Relaxed structures: Fm-3m BaO(100) on P4/nmm CaHBr(001)

5 cells of BaO(100) on 5 of CaHBr(001), with [03-1] along [120]; the film is strained by −1.5% and −1.5% in the plane and +1.3% along its normal. The learned potential PET-MAD placed the film on the substrate, for up to three pairs of terminations. DFT then relaxed up to 6 Å on each side of the interface, with the rest of the substrate held and the rest of the film rigid, and the same atoms of each slab alone.

The interface (35 Ba, 30 Br, 30 Ca, 30 H and 35 O atoms), relaxed in r2SCAN+rVV10:
160
Lattice="3.8405 7.681 0 -7.681 3.8405 0 0 0 56" pbc="T T F"
Br -5.762 3.845 7.366
Br -1.922 3.845 7.366
Br 1.919 3.845 7.366
Br -1.922 7.685 7.366
Br 1.919 7.685 7.366
Ca -3.842 1.923 8.723
Ca -0.001 1.923 8.723
Ca -3.842 5.763 8.723
Ca -0.001 5.763 8.723
Ca -3.842 9.604 8.723
H -0.001 0.002 10.01
H -1.927 1.922 10.009
H -3.841 3.843 10.01
H -0.001 3.843 10.01
H -5.767 5.762 10.009
H -1.927 5.762 10.009
H 1.914 5.762 10.009
H -3.841 7.683 10.01
H -0.001 7.683 10.01
H -1.927 9.603 10.009
Ca -5.767 3.843 11.304
Ca -1.926 3.843 11.304
Ca 1.914 3.843 11.304
Ca -1.926 7.683 11.304
Ca 1.914 7.683 11.304
Br -3.841 1.92 12.604
Br 0 1.92 12.604
Br -3.84 5.761 12.604
Br 0 5.761 12.604
Br -3.841 9.601 12.604
Br -5.761 3.84 15.275
Br -1.92 3.841 15.275
Br 1.92 3.841 15.275
Br -1.92 7.681 15.275
Br 1.92 7.681 15.275
Ca -3.841 1.92 16.587
Ca 0 1.92 16.587
Ca -3.84 5.761 16.587
Ca 0 5.761 16.587
Ca -3.841 9.601 16.587
H 0 0 17.88
H -1.92 1.92 17.88
H -3.841 3.84 17.88
H 0 3.84 17.88
H -5.761 5.761 17.88
H -1.92 5.761 17.88
H 1.92 5.761 17.88
H -3.841 7.681 17.88
H 0 7.681 17.88
H -1.92 9.601 17.88
Ca -5.761 3.84 19.172
Ca -1.92 3.841 19.172
Ca 1.92 3.841 19.172
Ca -1.92 7.681 19.172
Ca 1.92 7.681 19.172
Br -3.841 1.92 20.484
Br 0 1.92 20.484
Br -3.84 5.761 20.484
Br 0 5.761 20.484
Br -3.841 9.601 20.484
Br -5.761 3.84 23.155
Br -1.92 3.841 23.155
Br 1.92 3.841 23.155
Br -1.92 7.681 23.155
Br 1.92 7.681 23.155
Ca 0.002 1.92 24.46
Ca -3.84 5.764 24.463
Ca -0.002 5.762 24.46
Ca -3.839 9.597 24.464
Ca -0.004 9.599 24.46
H -1.923 1.92 25.751
H -3.843 3.841 25.753
H 0.001 3.841 25.754
H -5.759 5.76 25.759
H -1.919 5.763 25.754
H 1.918 5.758 25.754
H -3.84 7.68 25.757
H -0.004 7.68 25.757
H -1.922 9.599 25.759
H -3.84 11.518 25.755
Ca -5.759 3.837 27.036
Ca -1.924 3.845 27.018
Ca -5.757 7.683 27.041
Ca 1.917 7.675 27.023
Ca -1.924 7.679 27.059
Br -3.836 1.923 28.384
Br -0.009 1.918 28.357
Br -3.834 5.76 28.403
Br -0.003 5.76 28.397
Br -3.847 9.597 28.402
Ba -1.919 4.733 31.838
Ba 1.154 7.04 31.842
Ba -4.223 7.805 31.84
Ba 0.385 1.66 31.886
Ba -1.154 10.113 31.858
O -2.299 2.05 32.018
O 0.784 4.347 32.007
O -4.611 5.105 32.026
O -1.543 7.423 31.987
O -3.845 10.502 32.031
O -1.915 4.737 34.522
O 1.146 7.04 34.528
O -4.221 7.804 34.538
O -1.153 10.106 34.548
O 0.385 1.665 34.575
Ba -2.306 2.047 34.624
Ba 0.771 4.354 34.619
Ba -4.604 5.118 34.626
Ba -1.537 7.421 34.612
Ba -3.843 10.491 34.628
Ba 0.385 1.662 37.429
O -2.303 2.046 37.429
O 0.769 4.35 37.429
Ba -1.919 4.734 37.429
O -4.607 5.118 37.429
Ba 1.154 7.038 37.429
O -1.535 7.423 37.429
Ba -4.223 7.807 37.429
Ba -1.151 10.111 37.429
O -3.839 10.495 37.429
O 0.385 1.662 40.223
Ba -2.303 2.046 40.223
Ba 0.769 4.35 40.223
O -1.919 4.734 40.223
Ba -4.607 5.118 40.223
O 1.154 7.038 40.223
Ba -1.535 7.423 40.223
O -4.223 7.807 40.223
O -1.151 10.111 40.223
Ba -3.839 10.495 40.223
Ba 0.385 1.662 43.018
O -2.303 2.046 43.018
O 0.769 4.35 43.018
Ba -1.919 4.734 43.018
O -4.607 5.118 43.018
Ba 1.154 7.038 43.018
O -1.535 7.423 43.018
Ba -4.223 7.807 43.018
Ba -1.151 10.111 43.018
O -3.839 10.495 43.018
Ba -2.301 2.048 45.825
Ba 0.771 4.352 45.825
Ba -4.606 5.12 45.825
Ba -1.533 7.425 45.825
Ba -3.838 10.497 45.825
O 0.378 1.663 45.887
O -1.926 4.735 45.887
O 1.146 7.039 45.887
O -4.231 7.807 45.887
O -1.158 10.111 45.887
O -2.305 2.035 48.439
O 0.767 4.339 48.439
O -4.61 5.107 48.439
O -1.537 7.411 48.439
O -3.842 10.484 48.439
Ba 0.385 1.658 48.595
Ba -1.919 4.731 48.595
Ba 1.153 7.035 48.595
Ba -4.223 7.803 48.595
Ba -1.151 10.107 48.595

The strained slab of Fm-3m BaO(100) alone (35 Ba and 35 O atoms), relaxed in r2SCAN+rVV10:
70
Lattice="3.8405 7.681 0 -7.681 3.8405 0 0 0 30.24" pbc="T T F"
Ba 0.385 1.66 6.758
Ba -1.919 4.734 6.759
Ba 1.154 7.038 6.758
Ba -4.223 7.805 6.759
Ba -1.151 10.11 6.759
O -2.302 2.042 6.91
O 0.77 4.348 6.909
O -4.606 5.116 6.909
O -1.535 7.419 6.909
O -3.838 10.494 6.909
O 0.384 1.661 9.435
O -1.92 4.734 9.434
O 1.153 7.038 9.434
O -4.224 7.806 9.434
O -1.152 10.111 9.433
Ba -2.303 2.045 9.524
Ba 0.77 4.349 9.524
Ba -4.607 5.117 9.525
Ba -1.535 7.422 9.524
Ba -3.839 10.495 9.524
Ba 0.387 1.663 12.33
O -2.301 2.047 12.33
O 0.771 4.352 12.33
Ba -1.917 4.736 12.33
O -4.606 5.12 12.33
Ba 1.155 7.04 12.33
O -1.533 7.424 12.33
Ba -4.221 7.808 12.33
Ba -1.149 10.113 12.33
O -3.837 10.497 12.33
O 0.387 1.663 15.125
Ba -2.301 2.047 15.125
Ba 0.771 4.352 15.125
O -1.917 4.736 15.125
Ba -4.606 5.12 15.125
O 1.155 7.04 15.125
Ba -1.533 7.424 15.125
O -4.221 7.808 15.125
O -1.149 10.113 15.125
Ba -3.837 10.497 15.125
Ba 0.387 1.663 17.919
O -2.301 2.047 17.919
O 0.771 4.352 17.919
Ba -1.917 4.736 17.919
O -4.606 5.12 17.919
Ba 1.155 7.04 17.919
O -1.533 7.424 17.919
Ba -4.221 7.808 17.919
Ba -1.149 10.113 17.919
O -3.837 10.497 17.919
Ba -2.3 2.049 20.727
Ba 0.772 4.354 20.727
Ba -4.604 5.122 20.727
Ba -1.532 7.426 20.727
Ba -3.836 10.498 20.727
O 0.38 1.664 20.789
O -1.925 4.737 20.789
O 1.148 7.041 20.789
O -4.229 7.809 20.789
O -1.157 10.113 20.789
O -2.304 2.036 23.34
O 0.768 4.34 23.34
O -4.608 5.109 23.34
O -1.536 7.413 23.34
O -3.84 10.485 23.34
Ba 0.387 1.66 23.496
Ba -1.917 4.732 23.496
Ba 1.155 7.037 23.496
Ba -4.222 7.805 23.496
Ba -1.149 10.109 23.496
